Computed properties of Hf5ZrC2P2 (Amm2)

Hf5ZrC2P2 was modelled from Sc3CP (Cmcm; itself a constructed crystal) by replacing Sc by Zr, then replacing 83.3% of the Zr by Hf in an ordered pattern.

Method
Structure relaxed by r2SCAN in our DFT code. Also run on that structure: the hybrid HSE06 (our DFT code). Relaxed separately: PBEsol (our DFT code) and the machine-learned potential PET-OMAD-S.

Computing times, on virtual CPUs of a shared AMD EPYC server
Method | k-points | One run
r2SCAN (our DFT code) | 9×9×4 | 3.4 min on 1 CPU
r2SCAN (VASP) | 9×9×4 | not given
PBEsol (our DFT code) | 9×9×4 | 1.8 min on 1 CPU
HSE06 (our DFT code) | 9×9×4 | 2.5 min on 12 CPUs
HSEsol (our DFT code) | 9×9×4 | 3.2 min on 12 CPUs
PET-OMAD-S | n/a | under 1 s on 1 CPU
One run is the wall time to compute the 10-atom cell from scratch, at fixed geometry with those k-points, plus any analysis of its bands, orbitals and charges, which differs between methods.

The formation energy's elemental references include diamond-cubic C and orthorhombic P. HSE06 tends to make a metal's bands too wide and its moments too large, so a GGA is often nearer to measurement. The density of states is a broadened average over interpolated bands, and can be 20% or more from the value at the Fermi level itself.

Structure
{"space_group": "Amm2 (No. 38)", "abc_angstrom": [8.595, 3.419, 10.883], "angles": [90, 90, 90], "sites": [["C", "4c", 0.2477, 0, 0.9996], ["P", "2b", 0.5, 0, 0.7492], ["P", "2a", 0, 0, 0.2538], ["Zr", "2b", 0.5, 0, 0.0638], ["Hf", "2a", 0, 0, 0.9355], ["Hf", "4c", 0.3072, 0, 0.3666], ["Hf", "4c", 0.1905, 0, 0.6326]]}

Properties
Method | Formation energy (eV/atom) | Volume per atom (Å³) | Bulk modulus (GPa) | Density of states within 0.4 eV of E_F (states/eV per atom)
r2SCAN | −1.157 | 15.99 | n/a | 0.35
HSE06 | n/a | n/a | n/a | 0.29
PBEsol | −1.112 | 15.62 | n/a | 0.37
PET-OMAD-S | −1.105 | 15.65 | 168 | n/a

It has no band gap in r2SCAN, and the states at the Fermi level are mainly Hf d. It has none in HSE06 or HSEsol either.

Stability
At 0 K, PET-OMAD-S finds no imaginary vibration in a supercell of 80 atoms. Its r2SCAN energy of mixing from Zr3CP and Hf3CP in the Cmcm structure is +7 meV/atom.